Relaxed structures from a DFT study of these cases:
- a single Ru adatom on bare rutile TiO2(110)
- a 2-atom Ru cluster on bare rutile TiO2(110)
- a 3-atom Ru cluster on bare rutile TiO2(110)
- a 4-atom Ru cluster on bare rutile TiO2(110)
- a 5-atom Ru cluster on bare rutile TiO2(110)
- a 6-atom Ru cluster on bare rutile TiO2(110)

They can include metastable forms and reference structures, such as a clean host or a free molecule. Learned potentials proposed many of the starting structures, and made any amorphous part.

A slab (H12O78RuTi36, net moment 2 μB), relaxed in r2SCAN+rVV10 with the first 54 atoms held:
127
Lattice="10.9719 0 0 3.3121 10.4601 0 0 0 28.6" pbc="T T F"
H 0.693 0.504 2
H 3.074 2.247 2
H 5.455 3.991 2
H 7.836 5.734 2
H 10.216 7.477 2
H 12.597 9.221 2
H 6.2 1.511 2.433
O 2.484 1.582 2.391
O 4.865 3.325 2.391
H 8.581 3.255 2.433
H 10.962 4.998 2.433
O 7.245 5.068 2.391
H 2.371 6.741 2.433
O 9.626 6.812 2.391
H 4.751 8.485 2.433
O 12.007 8.555 2.391
H 7.132 10.228 2.433
O 3.415 10.298 2.391
O 6.676 0.872 3.001
O 9.057 2.615 3.001
O 11.438 4.358 3.001
O 2.846 6.102 3.001
O 5.227 7.845 3.001
O 7.608 9.588 3.001
Ti 0 0 4.27
Ti 5.486 0 4.27
O 9.032 0.152 4.27
O 4.321 1.591 4.27
Ti 2.381 1.743 4.27
Ti 7.867 1.743 4.27
O 11.413 1.895 4.27
O 6.701 3.335 4.27
Ti 4.761 3.487 4.27
Ti 10.247 3.487 4.27
O 2.821 3.639 4.27
O 9.082 5.078 4.27
Ti 1.656 5.23 4.27
Ti 7.142 5.23 4.27
O 5.202 5.382 4.27
O 11.463 6.822 4.27
Ti 4.037 6.973 4.27
Ti 9.523 6.973 4.27
O 7.583 7.125 4.27
O 2.871 8.565 4.27
Ti 6.417 8.717 4.27
Ti 11.903 8.717 4.27
O 9.964 8.869 4.27
O 5.252 10.308 4.27
O 6.676 0.872 5.538
O 9.057 2.615 5.538
O 11.438 4.358 5.538
O 2.846 6.102 5.538
O 5.227 7.845 5.538
O 7.608 9.588 5.538
O 2.413 1.719 6.3
O 4.802 3.47 6.3
O 7.18 5.222 6.31
O 9.535 6.946 6.31
O 11.923 8.684 6.3
O 3.341 10.433 6.301
Ti 3.658 2.565 7.439
Ti 13.131 9.504 7.439
O 8.64 0.682 7.511
Ti 1.258 0.796 7.459
O 11.033 2.424 7.504
O 2.445 4.18 7.511
Ti 6.053 4.339 7.479
O 4.806 5.925 7.544
Ti 10.717 7.755 7.48
O 9.576 9.417 7.544
O 4.75 1.027 7.568
Ti 9.112 2.537 7.615
O 7.133 2.762 7.567
Ti 11.51 4.294 7.613
O 9.516 4.496 7.577
Ti 8.407 6.017 7.581
O 11.889 6.243 7.567
O 7.189 7.673 7.564
O 3.29 7.993 7.569
O 5.677 9.739 7.569
Ti 6.72 0.832 7.681
Ti 2.885 6.058 7.681
Ti 5.281 7.783 7.681
Ti 7.663 9.527 7.681
O 2.397 1.736 8.84
O 4.753 3.491 8.837
O 7.136 5.219 8.838
O 9.549 6.985 8.838
O 11.916 8.736 8.838
O 3.328 10.452 8.84
O 6.728 0.85 9.54
O 9.134 2.492 9.485
O 11.543 4.255 9.485
O 2.862 6.053 9.54
O 5.237 7.815 9.539
O 7.644 9.578 9.539
O 9.122 5.035 10.549
Ti 2.442 1.696 10.625
Ti 4.756 3.498 10.622
Ti 11.907 8.734 10.622
Ti 3.351 10.396 10.625
Ti 7.159 5.196 10.747
Ti 9.562 6.956 10.748
Ti 10.363 3.342 10.777
O 4.322 1.615 10.946
O 6.652 3.33 10.922
O 11.494 6.875 10.922
O 7.619 7.088 10.95
O 2.86 8.58 10.946
O 9.112 0.121 11.01
Ti 7.869 1.721 11
O 11.482 1.814 11.005
O 2.839 3.562 11.01
Ti 1.689 5.23 10.999
O 5.227 5.321 10.991
Ti 4.064 6.961 11.016
Ti 6.456 8.677 11.005
O 10.026 8.835 10.992
O 5.253 10.319 10.953
Ti 8.814 10.438 11.015
O 9.025 2.783 12.02
O 11.299 4.447 12.02
O 6.708 0.87 12.083
O 2.85 6.08 12.083
O 5.24 7.83 12.083
O 7.63 9.58 12.082
Ru 9.165 4.978 12.537

A slab (H12O78RuTi36, net moment 2 μB), relaxed in r2SCAN+rVV10 with the first 54 atoms held:
127
Lattice="10.9719 0 0 3.3121 10.4601 0 0 0 28.6" pbc="T T F"
H 0.693 0.504 2
H 3.074 2.247 2
H 5.455 3.991 2
H 7.836 5.734 2
H 10.216 7.477 2
H 12.597 9.221 2
H 6.2 1.511 2.433
O 2.484 1.582 2.391
O 4.865 3.325 2.391
H 8.581 3.255 2.433
H 10.962 4.998 2.433
O 7.245 5.068 2.391
H 2.371 6.741 2.433
O 9.626 6.812 2.391
H 4.751 8.485 2.433
O 12.007 8.555 2.391
H 7.132 10.228 2.433
O 3.415 10.298 2.391
O 6.676 0.872 3.001
O 9.057 2.615 3.001
O 11.438 4.358 3.001
O 2.846 6.102 3.001
O 5.227 7.845 3.001
O 7.608 9.588 3.001
Ti 0 0 4.27
Ti 5.486 0 4.27
O 9.032 0.152 4.27
O 4.321 1.591 4.27
Ti 2.381 1.743 4.27
Ti 7.867 1.743 4.27
O 11.413 1.895 4.27
O 6.701 3.335 4.27
Ti 4.761 3.487 4.27
Ti 10.247 3.487 4.27
O 2.821 3.639 4.27
O 9.082 5.078 4.27
Ti 1.656 5.23 4.27
Ti 7.142 5.23 4.27
O 5.202 5.382 4.27
O 11.463 6.822 4.27
Ti 4.037 6.973 4.27
Ti 9.523 6.973 4.27
O 7.583 7.125 4.27
O 2.871 8.565 4.27
Ti 6.417 8.717 4.27
Ti 11.903 8.717 4.27
O 9.964 8.869 4.27
O 5.252 10.308 4.27
O 6.676 0.872 5.538
O 9.057 2.615 5.538
O 11.438 4.358 5.538
O 2.846 6.102 5.538
O 5.227 7.845 5.538
O 7.608 9.588 5.538
O 2.406 1.725 6.305
O 4.786 3.467 6.305
O 7.164 5.216 6.305
O 9.542 6.965 6.305
O 11.921 8.707 6.305
O 3.334 10.446 6.305
Ti 1.253 0.803 7.464
O 11.028 2.436 7.546
Ti 3.631 2.55 7.466
O 2.436 4.176 7.545
Ti 6.014 4.289 7.465
O 4.813 5.918 7.546
Ti 8.398 6.033 7.464
Ti 10.781 7.769 7.467
Ti 13.158 9.515 7.464
O 8.638 0.693 7.557
O 4.743 1.025 7.576
O 7.12 2.768 7.57
O 9.505 4.518 7.558
O 11.883 6.258 7.557
O 7.196 7.671 7.557
O 3.288 8 7.558
O 9.571 9.415 7.564
O 5.676 9.745 7.569
Ti 6.727 0.814 7.687
Ti 9.109 2.557 7.681
Ti 11.489 4.298 7.685
Ti 2.9 6.04 7.685
Ti 5.277 7.785 7.681
Ti 7.658 9.532 7.689
O 2.401 1.735 8.841
O 4.776 3.475 8.841
O 7.157 5.223 8.836
O 9.539 6.971 8.841
O 11.914 8.709 8.841
O 3.326 10.453 8.836
O 9.102 2.603 9.522
O 11.471 4.339 9.523
O 2.866 6.072 9.523
O 5.235 7.806 9.521
O 6.709 0.853 9.56
O 7.626 9.559 9.559
Ti 2.395 1.727 10.638
Ti 4.78 3.479 10.638
Ti 7.162 5.215 10.63
Ti 9.539 6.957 10.637
Ti 11.929 8.701 10.637
Ti 3.329 10.449 10.63
O 6.69 3.368 10.95
O 9.077 5.105 10.949
O 2.858 8.585 10.949
O 5.234 10.336 10.949
O 9.09 0.09 10.963
O 4.312 1.614 11.002
Ti 7.903 1.741 10.995
O 11.467 1.842 10.964
Ti 10.271 3.475 11.014
O 2.872 3.581 10.97
Ti 1.673 5.213 11.014
O 5.247 5.322 10.964
O 11.453 6.846 10.957
Ti 4.048 6.952 11.014
O 7.634 7.059 10.963
Ti 6.416 8.687 10.997
O 10.012 8.813 11.014
Ti 8.817 10.444 10.968
O 9.096 2.618 12.078
O 11.46 4.349 12.084
O 2.857 6.084 12.083
O 5.221 7.815 12.078
O 6.813 0.945 12.192
O 7.506 9.487 12.191
Ru 8.815 10.447 13.339

A slab (H12O78RuTi36, net moment 2 μB), relaxed in r2SCAN+rVV10 with the first 54 atoms held:
127
Lattice="10.9719 0 0 3.3121 10.4601 0 0 0 28.6" pbc="T T F"
H 0.693 0.504 2
H 3.074 2.247 2
H 5.455 3.991 2
H 7.836 5.734 2
H 10.216 7.477 2
H 12.597 9.221 2
H 6.2 1.511 2.433
O 2.484 1.582 2.391
O 4.865 3.325 2.391
H 8.581 3.255 2.433
H 10.962 4.998 2.433
O 7.245 5.068 2.391
H 2.371 6.741 2.433
O 9.626 6.812 2.391
H 4.751 8.485 2.433
O 12.007 8.555 2.391
H 7.132 10.228 2.433
O 3.415 10.298 2.391
O 6.676 0.872 3.001
O 9.057 2.615 3.001
O 11.438 4.358 3.001
O 2.846 6.102 3.001
O 5.227 7.845 3.001
O 7.608 9.588 3.001
Ti 0 0 4.27
Ti 5.486 0 4.27
O 9.032 0.152 4.27
O 4.321 1.591 4.27
Ti 2.381 1.743 4.27
Ti 7.867 1.743 4.27
O 11.413 1.895 4.27
O 6.701 3.335 4.27
Ti 4.761 3.487 4.27
Ti 10.247 3.487 4.27
O 2.821 3.639 4.27
O 9.082 5.078 4.27
Ti 1.656 5.23 4.27
Ti 7.142 5.23 4.27
O 5.202 5.382 4.27
O 11.463 6.822 4.27
Ti 4.037 6.973 4.27
Ti 9.523 6.973 4.27
O 7.583 7.125 4.27
O 2.871 8.565 4.27
Ti 6.417 8.717 4.27
Ti 11.903 8.717 4.27
O 9.964 8.869 4.27
O 5.252 10.308 4.27
O 6.676 0.872 5.538
O 9.057 2.615 5.538
O 11.438 4.358 5.538
O 2.846 6.102 5.538
O 5.227 7.845 5.538
O 7.608 9.588 5.538
O 2.421 1.729 6.302
O 4.795 3.457 6.308
O 7.159 5.198 6.302
O 9.551 6.952 6.298
O 11.929 8.697 6.305
O 3.339 10.437 6.298
Ti 1.269 0.834 7.431
Ti 8.362 6.026 7.431
O 8.648 0.689 7.543
O 11.029 2.434 7.535
Ti 3.656 2.59 7.526
O 2.423 4.174 7.524
Ti 5.966 4.283 7.526
O 4.822 5.931 7.524
O 7.195 7.662 7.535
Ti 10.767 7.776 7.461
O 9.578 9.404 7.543
Ti 13.161 9.527 7.461
O 4.748 1.018 7.591
O 7.129 2.762 7.592
O 9.507 4.506 7.567
O 11.893 6.255 7.574
O 3.292 7.992 7.573
O 5.68 9.738 7.566
Ti 6.727 0.815 7.681
Ti 9.094 2.563 7.681
Ti 11.479 4.3 7.655
Ti 2.898 6.042 7.685
Ti 5.282 7.796 7.654
Ti 7.656 9.546 7.681
O 2.38 1.736 8.83
O 4.745 3.523 8.841
O 7.162 5.239 8.83
O 9.541 6.963 8.833
O 11.919 8.709 8.839
O 3.329 10.449 8.832
O 6.724 0.816 9.538
O 9.117 2.566 9.535
O 11.482 4.324 9.527
O 2.921 6.01 9.528
O 5.256 7.799 9.527
O 7.646 9.524 9.535
Ti 2.394 1.682 10.624
Ti 7.21 5.209 10.624
Ti 9.558 6.943 10.618
Ti 11.944 8.675 10.626
Ti 3.344 10.427 10.618
Ti 4.899 3.312 10.785
O 4.297 1.5 10.921
O 6.808 3.339 10.922
O 11.483 6.82 10.927
O 2.879 8.555 10.927
O 9.099 0.059 10.99
Ti 7.923 1.685 11.012
O 11.452 1.8 10.97
Ti 10.27 3.434 11.011
O 9.116 5.092 10.955
Ti 12.607 5.178 10.967
Ti 4.108 6.99 10.967
O 7.675 7.068 10.971
Ti 6.477 8.691 11.011
O 10.045 8.786 10.99
O 5.241 10.289 10.955
Ti 8.853 10.4 11.011
O 2.779 3.475 11.077
O 5.384 5.382 11.078
O 6.69 0.867 12.08
O 9.103 2.57 12.09
O 11.457 4.34 12.079
O 2.85 6.111 12.074
O 5.252 7.832 12.079
O 7.651 9.541 12.089
Ru 4.089 4.417 12.57

A slab (H12O78RuTi36, net moment 2 μB), relaxed in PBEsol with the first 54 atoms held:
127
Lattice="10.9719 0 0 3.3121 10.4601 0 0 0 28.6" pbc="T T F"
H 0.693 0.504 2
H 3.074 2.247 2
H 5.455 3.991 2
H 7.836 5.734 2
H 10.216 7.477 2
H 12.597 9.221 2
H 6.2 1.511 2.433
O 2.484 1.582 2.391
O 4.865 3.325 2.391
H 8.581 3.255 2.433
H 10.962 4.998 2.433
O 7.245 5.068 2.391
H 2.371 6.741 2.433
O 9.626 6.812 2.391
H 4.751 8.485 2.433
O 12.007 8.555 2.391
H 7.132 10.228 2.433
O 3.415 10.298 2.391
O 6.676 0.872 3.001
O 9.057 2.615 3.001
O 11.438 4.358 3.001
O 2.846 6.102 3.001
O 5.227 7.845 3.001
O 7.608 9.588 3.001
Ti 0 0 4.27
Ti 5.486 0 4.27
O 9.032 0.152 4.27
O 4.321 1.591 4.27
Ti 2.381 1.743 4.27
Ti 7.867 1.743 4.27
O 11.413 1.895 4.27
O 6.701 3.335 4.27
Ti 4.761 3.487 4.27
Ti 10.247 3.487 4.27
O 2.821 3.639 4.27
O 9.082 5.078 4.27
Ti 1.656 5.23 4.27
Ti 7.142 5.23 4.27
O 5.202 5.382 4.27
O 11.463 6.822 4.27
Ti 4.037 6.973 4.27
Ti 9.523 6.973 4.27
O 7.583 7.125 4.27
O 2.871 8.565 4.27
Ti 6.417 8.717 4.27
Ti 11.903 8.717 4.27
O 9.964 8.869 4.27
O 5.252 10.308 4.27
O 6.676 0.872 5.538
O 9.057 2.615 5.538
O 11.438 4.358 5.538
O 2.846 6.102 5.538
O 5.227 7.845 5.538
O 7.608 9.588 5.538
O 2.422 1.729 6.308
O 4.796 3.457 6.312
O 7.161 5.199 6.309
O 9.555 6.947 6.303
O 11.934 8.693 6.306
O 3.345 10.434 6.303
Ti 1.265 0.821 7.449
Ti 8.377 6.028 7.45
O 8.652 0.688 7.538
O 11.03 2.433 7.538
Ti 3.646 2.569 7.501
O 2.427 4.173 7.525
Ti 5.993 4.286 7.5
O 4.822 5.928 7.525
O 7.197 7.661 7.538
Ti 10.775 7.772 7.46
O 9.579 9.401 7.538
Ti 13.163 9.521 7.46
O 4.751 1.02 7.595
O 7.127 2.76 7.596
O 9.508 4.505 7.571
O 11.901 6.254 7.587
O 3.292 7.984 7.587
O 5.682 9.737 7.57
Ti 6.732 0.807 7.685
Ti 9.104 2.556 7.688
Ti 11.484 4.299 7.68
Ti 2.908 6.03 7.695
Ti 5.281 7.791 7.68
Ti 7.66 9.535 7.687
O 2.386 1.737 8.838
O 4.735 3.538 8.848
O 7.161 5.233 8.839
O 9.536 6.966 8.828
O 11.918 8.712 8.834
O 3.33 10.456 8.828
O 6.732 0.807 9.535
O 9.119 2.561 9.536
O 11.492 4.311 9.535
O 5.267 7.787 9.535
O 7.651 9.522 9.536
O 2.943 5.982 9.552
Ti 2.393 1.649 10.636
Ti 7.241 5.2 10.636
Ti 9.573 6.943 10.617
Ti 11.969 8.64 10.621
Ti 3.339 10.413 10.617
Ti 4.916 3.29 10.685
O 4.337 1.518 10.922
O 6.78 3.307 10.922
O 11.473 6.809 10.884
O 2.893 8.561 10.883
O 9.106 0.049 10.997
Ti 7.94 1.66 11.015
O 11.466 1.794 10.976
Ti 10.289 3.431 11.019
O 9.127 5.086 10.961
Ti 1.68 5.16 10.994
Ti 4.111 6.94 10.994
O 7.676 7.054 10.976
Ti 6.472 8.671 11.018
O 10.053 8.777 10.998
O 5.244 10.277 10.961
Ti 8.87 10.375 11.015
O 2.77 3.423 11.155
O 5.436 5.375 11.156
O 6.71 0.839 12.079
O 9.105 2.569 12.085
O 11.459 4.341 12.089
O 2.71 6.303 12.142
O 5.251 7.829 12.089
O 7.651 9.538 12.084
Ru 3.906 4.667 12.352

A slab (H12O78RuTi36, net moment 2 μB), relaxed in rev-vdW-DF2 with the first 54 atoms held:
127
Lattice="10.9719 0 0 3.3121 10.4601 0 0 0 28.6" pbc="T T F"
H 0.693 0.504 2
H 3.074 2.247 2
H 5.455 3.991 2
H 7.836 5.734 2
H 10.216 7.477 2
H 12.597 9.221 2
H 6.2 1.511 2.433
O 2.484 1.582 2.391
O 4.865 3.325 2.391
H 8.581 3.255 2.433
H 10.962 4.998 2.433
O 7.245 5.068 2.391
H 2.371 6.741 2.433
O 9.626 6.812 2.391
H 4.751 8.485 2.433
O 12.007 8.555 2.391
H 7.132 10.228 2.433
O 3.415 10.298 2.391
O 6.676 0.872 3.001
O 9.057 2.615 3.001
O 11.438 4.358 3.001
O 2.846 6.102 3.001
O 5.227 7.845 3.001
O 7.608 9.588 3.001
Ti 0 0 4.27
Ti 5.486 0 4.27
O 9.032 0.152 4.27
O 4.321 1.591 4.27
Ti 2.381 1.743 4.27
Ti 7.867 1.743 4.27
O 11.413 1.895 4.27
O 6.701 3.335 4.27
Ti 4.761 3.487 4.27
Ti 10.247 3.487 4.27
O 2.821 3.639 4.27
O 9.082 5.078 4.27
Ti 1.656 5.23 4.27
Ti 7.142 5.23 4.27
O 5.202 5.382 4.27
O 11.463 6.822 4.27
Ti 4.037 6.973 4.27
Ti 9.523 6.973 4.27
O 7.583 7.125 4.27
O 2.871 8.565 4.27
Ti 6.417 8.717 4.27
Ti 11.903 8.717 4.27
O 9.964 8.869 4.27
O 5.252 10.308 4.27
O 6.676 0.872 5.538
O 9.057 2.615 5.538
O 11.438 4.358 5.538
O 2.846 6.102 5.538
O 5.227 7.845 5.538
O 7.608 9.588 5.538
O 2.424 1.727 6.322
O 4.798 3.453 6.326
O 7.161 5.196 6.322
O 9.557 6.944 6.316
O 11.936 8.689 6.32
O 3.346 10.43 6.316
Ti 1.24 0.859 7.466
Ti 3.626 2.601 7.527
O 2.425 4.171 7.546
Ti 5.965 4.316 7.526
O 4.825 5.928 7.545
Ti 8.348 6.063 7.467
Ti 10.746 7.809 7.481
Ti 13.136 9.559 7.482
O 8.654 0.685 7.56
O 4.751 1.021 7.624
O 11.031 2.43 7.559
O 7.126 2.76 7.624
O 9.507 4.505 7.601
O 11.902 6.254 7.623
O 7.199 7.659 7.559
O 3.29 7.983 7.623
O 9.58 9.398 7.56
O 5.682 9.738 7.601
Ti 6.713 0.832 7.72
Ti 9.088 2.584 7.721
Ti 11.466 4.33 7.712
Ti 2.891 6.051 7.733
Ti 5.255 7.818 7.712
Ti 7.638 9.556 7.721
O 2.384 1.737 8.873
O 4.731 3.543 8.884
O 7.161 5.235 8.873
O 9.534 6.968 8.865
O 11.914 8.717 8.87
O 3.327 10.458 8.865
O 6.738 0.799 9.578
O 9.121 2.557 9.579
O 11.492 4.307 9.578
O 2.953 5.968 9.598
O 5.27 7.785 9.578
O 7.654 9.517 9.579
Ti 2.401 1.643 10.675
Ti 4.904 3.305 10.744
Ti 7.244 5.19 10.675
Ti 9.575 6.939 10.66
Ti 11.969 8.64 10.665
Ti 3.342 10.409 10.66
O 11.48 6.802 10.926
O 2.897 8.55 10.926
O 4.338 1.514 10.965
O 11.467 1.793 11.03
O 6.782 3.304 10.965
O 9.132 5.079 11.005
O 7.676 7.051 11.03
O 5.248 10.27 11.005
O 9.107 0.048 11.055
Ti 7.939 1.658 11.075
Ti 10.292 3.422 11.077
Ti 1.679 5.153 11.054
Ti 4.115 6.937 11.054
Ti 6.478 8.663 11.077
O 10.052 8.774 11.055
Ti 8.87 10.374 11.076
O 2.773 3.43 11.189
O 5.427 5.373 11.189
O 6.708 0.841 12.152
O 9.103 2.568 12.157
O 11.46 4.338 12.161
O 2.724 6.28 12.204
O 5.251 7.827 12.161
O 7.65 9.539 12.157
Ru 3.939 4.622 12.482

A slab (H12O78Ru2Ti36), relaxed in r2SCAN+rVV10 with the first 54 atoms held:
128
Lattice="10.9719 0 0 3.3121 10.4601 0 0 0 28.6" pbc="T T F"
H 0.693 0.504 2
H 3.074 2.247 2
H 5.455 3.991 2
H 7.836 5.734 2
H 10.216 7.477 2
H 12.597 9.221 2
H 6.2 1.511 2.433
O 2.484 1.582 2.391
O 4.865 3.325 2.391
H 8.581 3.255 2.433
H 10.962 4.998 2.433
O 7.245 5.068 2.391
H 2.371 6.741 2.433
O 9.626 6.812 2.391
H 4.751 8.485 2.433
O 12.007 8.555 2.391
H 7.132 10.228 2.433
O 3.415 10.298 2.391
O 6.676 0.872 3.001
O 9.057 2.615 3.001
O 11.438 4.358 3.001
O 2.846 6.102 3.001
O 5.227 7.845 3.001
O 7.608 9.588 3.001
Ti 0 0 4.27
Ti 5.486 0 4.27
O 9.032 0.152 4.27
O 4.321 1.591 4.27
Ti 2.381 1.743 4.27
Ti 7.867 1.743 4.27
O 11.413 1.895 4.27
O 6.701 3.335 4.27
Ti 4.761 3.487 4.27
Ti 10.247 3.487 4.27
O 2.821 3.639 4.27
O 9.082 5.078 4.27
Ti 1.656 5.23 4.27
Ti 7.142 5.23 4.27
O 5.202 5.382 4.27
O 11.463 6.822 4.27
Ti 4.037 6.973 4.27
Ti 9.523 6.973 4.27
O 7.583 7.125 4.27
O 2.871 8.565 4.27
Ti 6.417 8.717 4.27
Ti 11.903 8.717 4.27
O 9.964 8.869 4.27
O 5.252 10.308 4.27
O 6.676 0.872 5.538
O 9.057 2.615 5.538
O 11.438 4.358 5.538
O 2.846 6.102 5.538
O 5.227 7.845 5.538
O 7.608 9.588 5.538
O 2.4 1.733 6.301
O 4.788 3.483 6.293
O 7.184 5.237 6.304
O 9.52 6.948 6.304
O 11.915 8.701 6.294
O 3.331 10.451 6.302
Ti 3.633 2.617 7.434
Ti 13.089 9.542 7.434
O 8.636 0.692 7.534
Ti 1.219 0.85 7.46
O 4.749 1.039 7.54
O 11.025 2.435 7.526
O 2.437 4.187 7.533
Ti 6.04 4.401 7.47
Ti 10.662 7.786 7.471
O 3.28 7.997 7.54
O 5.667 9.752 7.537
Ti 9.072 2.583 7.601
O 7.134 2.761 7.56
Ti 11.474 4.341 7.601
O 9.514 4.499 7.586
O 4.8 5.937 7.555
O 11.89 6.243 7.56
O 7.179 7.688 7.583
Ti 5.239 7.828 7.634
O 9.566 9.428 7.556
Ti 7.63 9.58 7.634
Ti 6.695 0.864 7.703
Ti 2.858 6.089 7.702
Ti 8.362 6.079 7.658
O 4.751 3.462 8.835
O 7.119 5.195 8.821
O 9.577 6.995 8.821
O 11.944 8.729 8.835
O 2.394 1.734 8.85
O 3.33 10.455 8.85
O 9.105 2.511 9.509
O 11.534 4.288 9.509
O 5.159 7.891 9.51
O 7.595 9.676 9.51
O 6.696 0.864 9.563
O 2.859 6.088 9.563
Ti 2.415 1.74 10.633
Ti 4.755 3.464 10.616
O 9.099 5.067 10.577
O 7.571 7.154 10.569
Ti 11.94 8.725 10.616
Ti 3.317 10.435 10.633
Ti 10.335 3.38 10.737
Ti 7.112 5.188 10.818
Ti 9.584 6.998 10.818
Ti 6.377 8.785 10.823
O 6.623 3.305 10.937
O 5.17 5.292 10.922
O 11.527 6.896 10.939
O 10.071 8.881 10.923
O 9.107 0.139 11.013
O 4.283 1.586 11.009
Ti 7.873 1.752 11.035
O 11.46 1.844 11.002
O 2.823 3.573 11.013
Ti 1.658 5.234 11.035
Ti 4.062 6.947 11.024
O 2.9 8.608 11.01
O 5.235 10.345 11.017
Ti 8.828 10.436 11.023
O 5.434 7.695 12.045
O 7.699 9.354 12.045
O 6.694 0.862 12.1
O 9.016 2.83 12.055
O 11.258 4.47 12.055
O 2.862 6.091 12.1
Ru 9.136 5.017 12.529
Ru 7.733 6.933 12.511

A slab (H12O78Ru2Ti36), relaxed in PBEsol with the first 54 atoms held:
128
Lattice="10.9719 0 0 3.3121 10.4601 0 0 0 28.6" pbc="T T F"
H 0.693 0.504 2
H 3.074 2.247 2
H 5.455 3.991 2
H 7.836 5.734 2
H 10.216 7.477 2
H 12.597 9.221 2
H 6.2 1.511 2.433
O 2.484 1.582 2.391
O 4.865 3.325 2.391
H 8.581 3.255 2.433
H 10.962 4.998 2.433
O 7.245 5.068 2.391
H 2.371 6.741 2.433
O 9.626 6.812 2.391
H 4.751 8.485 2.433
O 12.007 8.555 2.391
H 7.132 10.228 2.433
O 3.415 10.298 2.391
O 6.676 0.872 3.001
O 9.057 2.615 3.001
O 11.438 4.358 3.001
O 2.846 6.102 3.001
O 5.227 7.845 3.001
O 7.608 9.588 3.001
Ti 0 0 4.27
Ti 5.486 0 4.27
O 9.032 0.152 4.27
O 4.321 1.591 4.27
Ti 2.381 1.743 4.27
Ti 7.867 1.743 4.27
O 11.413 1.895 4.27
O 6.701 3.335 4.27
Ti 4.761 3.487 4.27
Ti 10.247 3.487 4.27
O 2.821 3.639 4.27
O 9.082 5.078 4.27
Ti 1.656 5.23 4.27
Ti 7.142 5.23 4.27
O 5.202 5.382 4.27
O 11.463 6.822 4.27
Ti 4.037 6.973 4.27
Ti 9.523 6.973 4.27
O 7.583 7.125 4.27
O 2.871 8.565 4.27
Ti 6.417 8.717 4.27
Ti 11.903 8.717 4.27
O 9.964 8.869 4.27
O 5.252 10.308 4.27
O 6.676 0.872 5.538
O 9.057 2.615 5.538
O 11.438 4.358 5.538
O 2.846 6.102 5.538
O 5.227 7.845 5.538
O 7.608 9.588 5.538
O 2.399 1.734 6.306
O 4.787 3.481 6.295
O 7.189 5.238 6.303
O 9.52 6.945 6.304
O 11.919 8.704 6.296
O 3.332 10.452 6.306
Ti 3.647 2.599 7.439
Ti 13.105 9.525 7.439
O 8.636 0.695 7.535
Ti 1.234 0.832 7.463
O 4.75 1.037 7.541
O 11.024 2.438 7.525
O 2.435 4.189 7.534
Ti 6.051 4.388 7.462
Ti 10.674 7.773 7.463
O 3.282 7.996 7.541
O 5.67 9.75 7.534
Ti 9.083 2.569 7.599
O 7.134 2.759 7.558
Ti 11.485 4.328 7.598
O 9.515 4.5 7.593
O 4.799 5.937 7.554
O 11.893 6.243 7.558
O 7.181 7.687 7.587
Ti 5.25 7.814 7.64
O 9.567 9.43 7.555
Ti 7.642 9.566 7.638
Ti 6.705 0.857 7.706
Ti 2.864 6.078 7.706
Ti 8.377 6.061 7.659
O 4.749 3.459 8.836
O 7.116 5.189 8.814
O 9.585 6.997 8.815
O 11.948 8.731 8.837
O 2.394 1.732 8.856
O 3.334 10.455 8.856
O 9.106 2.509 9.512
O 11.536 4.288 9.511
O 5.157 7.895 9.512
O 7.593 9.68 9.512
O 6.699 0.865 9.568
O 2.857 6.087 9.568
O 7.571 7.157 10.547
Ti 2.417 1.737 10.639
Ti 4.75 3.464 10.617
O 9.096 5.074 10.555
Ti 11.942 8.731 10.618
Ti 3.321 10.434 10.639
Ti 10.34 3.376 10.728
Ti 7.107 5.182 10.798
Ti 9.593 7.003 10.798
Ti 6.381 8.783 10.833
O 6.616 3.302 10.944
O 5.166 5.289 10.923
O 11.534 6.903 10.944
O 10.077 8.885 10.924
O 9.113 0.144 11.023
O 4.282 1.583 11.019
Ti 7.874 1.755 11.035
O 11.459 1.846 11.019
O 2.818 3.569 11.023
Ti 1.658 5.238 11.035
Ti 4.065 6.948 11.023
O 2.905 8.609 11.019
O 5.237 10.344 11.033
Ti 8.829 10.437 11.023
O 5.452 7.673 12.046
O 7.717 9.334 12.046
O 6.697 0.861 12.098
O 9 2.862 12.058
O 11.233 4.496 12.057
O 2.864 6.089 12.098
Ru 9.148 5.001 12.491
Ru 7.752 6.908 12.475
